Relaxed structures from a DFT study of the aqueous equilibrium [InF4(H2O)2]⁻ + F⁻ ⇌ [InF5(H2O)]²⁻ + H2O

They can include metastable forms and fragments. Learned potentials proposed many of the starting structures.

A dissolved species (5 F, 2 H, 1 In and 1 O atoms, charge -2, singlet), relaxed in B3LYP-D4 in a continuum of water:
9
pbc="F F F"
In 0.316 0.553 -0.334
F 0.834 0.968 1.656
F 1.876 -0.844 -0.439
F -1.448 1.655 -0.091
F 1.43 2.145 -1.113
F -0.35 -0.092 -2.215
O -0.96 -1.245 0.523
H -0.43 -2.058 0.583
H -1.267 -1.081 1.43

A dissolved species (5 F and 1 In atoms, charge -2, singlet), relaxed in B3LYP-D4 in a continuum of water:
6
pbc="F F F"
In -0.002 0.001 0.002
F 0.52 2.019 0.046
F -0.533 -2.015 -0.042
F 0.926 -0.284 1.824
F 1.085 -0.247 -1.735
F -1.997 0.525 -0.095

A dissolved species (5 F, 2 H, 1 In and 1 O atoms, charge -2, singlet), relaxed in B3LYP-D4 in a continuum of water:
9
pbc="F F F"
In 0.617 -0.189 -0.316
F 2.27 -0.727 -1.482
F -0.765 -0.731 -1.798
F 0.368 -2.065 0.581
F 1.793 0.418 1.308
F 0.542 1.797 -0.983
O -1.235 0.441 1.009
H -1.954 -0.212 0.989
H -1.637 1.267 0.691

A dissolved species with 12 outer waters (5 F, 26 H, 1 In and 13 O atoms, charge -2, singlet), relaxed in B3LYP-D4 in a continuum of water:
45
pbc="F F F"
In -0.34 0.609 -0.03
F 0.35 1.037 1.931
F 1.456 -0.418 -0.455
F -2.082 1.711 0.29
F 0.604 2.366 -0.741
F -1.021 0.057 -1.952
O -1.305 -1.226 0.767
H -0.667 -1.892 1.144
H -1.954 -1.053 1.504
O -2.995 -0.761 2.813
H -2.48 -0.069 3.309
H -3.098 -1.509 3.42
O 0.442 -2.948 1.885
H 0.067 -3.536 2.558
H 0.993 -2.276 2.375
O -0.328 1.16 -6.21
H -0.421 0.376 -6.771
H 0.086 0.823 -5.375
O 0.823 0.258 -3.9
H 1.447 0.928 -3.537
H 0.136 0.171 -3.2
O 1.852 -0.936 2.992
H 2.628 -0.887 2.389
H 1.282 -0.197 2.677
O -4.465 0.666 0.857
H -3.615 1.086 0.584
H -4.18 0.083 1.587
O 0.103 4.637 0.575
H 0.306 3.81 0.078
H 0.834 5.235 0.364
O 2.437 2.148 -2.635
H 1.779 2.289 -1.91
H 2.49 2.997 -3.098
O 1.283 -3.068 -0.801
H 1.411 -2.093 -0.764
H 1.001 -3.272 0.113
O 3.708 -0.596 0.935
H 2.91 -0.507 0.359
H 4.15 -1.401 0.625
O -1.473 1.219 3.842
H -1.027 1.034 4.682
H -0.759 1.187 3.158
O -1.032 -2.652 -2.368
H -0.248 -2.905 -1.832
H -1.091 -1.682 -2.235
